Relaxed structures from a DFT study of an O vacancy in a stack of amorphous HfO2 between TiN(001) electrodes with 5.2 more O per nm²

They can include metastable forms and reference structures, such as a clean host or a free molecule. Learned potentials proposed many of the starting structures, and made any amorphous part.

A periodic cell (Hf53N65O118Ti65), relaxed in HSE06:
301
Lattice="10.79 0 0 0 10.79 0 0.7237 -0.3621 28.615" pbc="T T T"
Ti 1.797 1.538 0.017
Ti 3.432 3.967 0.028
Ti 0.97 5.575 0.004
Ti 5.195 6.495 0.002
Ti 2.508 8.158 0.027
N 2.141 10.193 0.021
Ti 4.413 10.648 0.017
Ti 10.109 3.091 0.112
N 9.715 5.206 0.109
N 3.019 6.095 0.105
N 7.234 6.895 0.134
N 8.885 9.386 0.105
N 6.355 0.262 0.204
N 10.472 1.095 0.234
N 3.882 1.906 0.153
N 7.973 2.699 0.178
N 1.363 3.543 0.174
N 5.559 4.436 0.229
N 0.571 7.708 0.175
N 4.784 8.584 0.186
N 2.622 8.157 2.134
Ti 6.434 0.29 2.228
N 8.441 0.651 2.202
Ti 10.437 1.034 2.238
N 1.796 1.481 2.178
Ti 3.946 1.875 2.247
N 5.941 2.323 2.157
Ti 7.956 2.712 2.221
N 10.092 3.146 2.169
N 3.456 3.988 2.178
N 7.622 4.817 2.18
Ti 9.709 5.254 2.243
N 0.974 5.638 2.171
Ti 3.008 6.112 2.232
N 5.128 6.493 2.186
N 9.271 7.303 2.167
Ti 0.531 7.741 2.215
Ti 4.714 8.596 2.211
N 6.807 8.967 2.181
Ti 8.909 9.383 2.221
N 0.125 9.8 2.214
Ti 2.124 10.171 2.205
N 4.285 10.625 2.157
Ti 1.413 3.566 2.273
Ti 5.532 4.375 2.254
Ti 7.231 6.886 2.26
N 6.361 0.245 4.328
Ti 8.452 0.631 4.346
N 10.507 1.071 4.331
Ti 1.783 1.512 4.297
N 3.869 1.911 4.322
Ti 5.943 2.327 4.311
N 8.03 2.73 4.322
Ti 10.121 3.105 4.29
N 1.378 3.569 4.334
Ti 3.431 3.971 4.289
N 5.54 4.399 4.325
Ti 7.64 4.848 4.307
N 9.681 5.228 4.316
Ti 0.936 5.604 4.289
N 3.043 6.051 4.297
Ti 5.166 6.489 4.323
N 7.205 6.892 4.3
Ti 9.227 7.341 4.342
N 0.546 7.725 4.32
Ti 2.657 8.14 4.297
N 4.703 8.553 4.298
Ti 6.761 8.936 4.321
N 8.849 9.387 4.316
N 2.216 10.215 4.292
Ti 4.277 10.626 4.278
Ti 0.134 9.847 4.359
Ti 6.362 0.287 6.442
Ti 10.488 1.105 6.416
Ti 3.907 1.869 6.415
Ti 7.996 2.712 6.424
N 10.105 3.151 6.429
Ti 1.416 3.573 6.387
N 3.462 3.968 6.445
Ti 5.525 4.302 6.384
N 7.612 4.805 6.443
Ti 9.718 5.199 6.4
N 0.964 5.636 6.444
Ti 2.996 6.06 6.373
N 5.119 6.464 6.414
Ti 7.211 6.875 6.351
Ti 0.572 7.719 6.416
N 2.63 8.144 6.445
Ti 4.668 8.627 6.368
Ti 8.85 9.411 6.414
Ti 2.207 10.212 6.396
N 4.287 10.626 6.418
N 8.435 0.663 6.476
N 1.799 1.5 6.454
N 5.947 2.303 6.472
N 9.265 7.316 6.465
N 6.765 8.965 6.461
N 10.928 9.81 6.482
N 9.664 5.237 8.422
N 3.006 6.03 8.394
N 7.199 6.873 8.423
N 6.349 0.247 8.523
N 10.536 1.091 8.487
N 3.87 1.911 8.457
N 8.006 2.733 8.459
N 1.404 3.579 8.507
N 5.581 4.348 8.486
Ti 5.162 6.435 8.453
N 0.568 7.757 8.5
N 4.66 8.547 8.469
N 8.819 9.383 8.504
N 2.232 10.221 8.455
Ti 7.658 4.836 8.627
Ti 9.185 7.368 8.591
Ti 2.698 8.113 8.574
Ti 10.992 9.867 8.616
Ti 0.974 5.602 8.677
Ti 6.675 8.893 8.726
Ti 8.447 0.629 8.789
Ti 1.798 1.537 8.77
Ti 5.968 2.307 8.777
Ti 10.106 3.136 8.816
Ti 3.43 3.956 8.781
Ti 4.248 -0.09 8.936
O 5.024 6.161 10.299
O 0.692 5.794 10.442
O 8.636 0.77 10.519
O 10.015 3.418 10.511
O 7.642 4.883 10.529
O 9.329 7.349 10.519
O 2.675 7.963 10.461
O 0.298 9.794 10.489
O 4.201 0.19 10.639
O 5.749 2.427 10.562
O 3.711 3.827 10.579
O 6.393 8.501 10.553
O 1.929 1.471 10.663
Hf 5.745 4.447 11.191
Hf 0.652 7.838 11.21
Hf 9.664 5.21 11.534
Hf 4.386 7.601 11.559
Hf 3.809 1.976 11.856
Hf 7.929 8.34 11.889
Hf 1.08 0.183 12.025
O 7.335 10.28 12.381
Hf 8.505 1.15 12.472
O 7.424 2.727 12.604
O 1.603 9.09 12.62
O 5.492 6.044 12.679
O 10.9 6.568 12.652
O 9.689 8.883 12.682
O 8.316 6.418 12.799
O 10.519 1.317 12.949
O 4.929 3.578 12.944
O 3.029 6.785 12.868
O 2.451 3.392 12.972
O 4.549 8.967 12.996
O 2.63 0.802 13.135
O 10.093 4.16 13.133
O 5.033 1.075 13.584
Hf 3.449 5.052 13.793
O 7.016 8.205 13.758
Hf 6.13 10.041 14.038
Hf 0.738 3.244 14.063
Hf 9.749 7.419 14.098
Hf 2.834 8.573 14.227
Hf 6.352 2.646 14.343
Hf 6.649 6.24 14.41
O 7.561 0.92 14.495
O 7.359 4.392 14.708
O 1.711 4.897 14.918
O 0.806 7.755 14.954
Hf 3.374 0.886 15.175
O 4.874 5.271 15.203
O 4.428 9.821 15.288
O 1.908 10.076 15.257
O 8.583 6.377 15.544
O 9.274 8.809 15.543
O 1.765 2.063 15.562
O 3.208 7.115 15.6
O 10.203 3.199 15.752
O 10.119 0.564 15.899
O 4.821 2.334 15.862
O 6.864 9.854 16.065
O 6.25 7.232 16.228
Hf 8.743 4.406 16.289
Hf 11.039 9.473 16.296
O 7.432 2.611 16.422
Hf 1.403 6.411 16.477
Hf 8.216 0.633 16.552
Hf 11.21 1.909 17.087
O 10.545 5.367 17.117
Hf 4.579 6.374 17.076
Hf 7.938 8.135 17.068
O 3.567 0.392 17.238
Hf 5.126 9.813 17.341
O 0.598 7.926 17.527
Hf 5.707 2.701 17.67
O 5.787 4.715 17.843
O 4.122 8.213 17.841
O 9.025 9.809 17.814
O 0.833 -0.023 17.855
O 2.751 5.774 17.869
O 6.499 0.748 17.971
O 9.41 1.612 18.177
O 8.435 4.275 18.282
O 8.349 6.72 18.435
O 6.563 8.81 18.527
O 1.718 2.135 18.649
Hf 10.027 5.688 19.034
Hf 2.631 0.346 19.072
O 4.565 2.032 19.238
Hf 10.058 -0.205 19.402
O 4.942 6.406 19.417
O 10.701 3.817 19.45
O 4.59 10.221 19.483
Hf 6.903 5.412 19.595
O 6.806 2.884 19.695
Hf 8.872 2.83 19.884
O 0.918 6.507 19.912
Hf 2.936 6.074 19.973
Hf 6.279 0.651 20.08
O 2.975 4.081 20.112
O 1.167 9.936 20.119
Hf 5.305 8.325 20.18
O 8.315 0.754 20.436
O 10.584 1.473 20.608
Hf 1.345 2.918 20.64
O 8.677 4.973 20.608
O 9.652 8.972 20.566
O 7.114 7.217 20.663
O 2.995 7.97 20.765
O 2.658 1.303 20.859
Hf 4.514 3.038 21.014
Hf 0.766 8.189 21.084
O 5.703 4.671 21.353
O 6.426 9.755 21.359
O 5.403 1.36 21.777
O 9.991 6.961 21.932
O 8.882 2.949 22.016
Hf 8.358 8.152 22.032
O 0.572 4.247 22.055
O 2.992 5.887 22.143
O 5.192 7.62 22.192
O 3.643 9.984 22.378
Hf 9.571 1.12 22.455
O 2.967 3.026 22.466
Hf 9.497 4.918 22.692
Hf 2.736 0.905 22.907
O 8.797 10.084 22.85
O 0.715 1.353 23.028
Hf 3.377 7.798 23.039
O 1.325 8.324 23.021
Hf 5.992 5.762 23.098
O 7.873 6.297 23.104
Hf 5.496 10.3 23.17
Hf 2.025 4.685 23.513
O 4.318 1.224 24.202
O 6.95 1.97 24.215
O 10.939 5.696 24.209
O 6.78 8.968 24.233
O 6.89 0.558 24.305
O 6.311 4.233 24.311
O 9.285 3.882 24.485
O 3.749 4.357 24.541
O 4.939 6.744 24.541
O 1.961 -0.045 24.59
O 9.507 1.135 24.574
O 2.443 6.622 24.611
O 9.627 8.479 24.578
O 4.225 9.151 24.586
O 1.181 3.296 24.882
Hf 11.316 7.634 24.919
Hf 8.458 9.997 25.049
Hf 5.121 2.894 25.123
Hf 0.669 1.391 25.308
Hf 8.295 2.561 25.752
Hf 5.676 8.22 25.901
Hf 10.563 4.622 25.991
Hf 3.735 5.735 26.093
Hf 3.052 9.94 26.123
O 1.35 8.825 26.387
O 8.232 0.658 26.628
O 10.281 6.666 26.618
O 10.431 -0.247 26.734
O 6.442 2.44 26.701
O 7.535 8.741 26.693
O 2.304 1.01 26.783
O 10.45 2.619 26.756
O 4.251 3.79 26.823
O 8.554 4.358 26.802
O 1.753 5.219 26.762
O 5.732 6.284 26.809
O 3.673 7.824 26.772
O 5.032 10.101 26.778
Ti 11.416 9.588 28.079
Ti 9.124 0.339 28.206
Ti 10.028 6.91 28.427
Ti 6.615 2.045 28.54
Ti 8.333 4.507 28.611
Ti 7.57 8.576 28.554
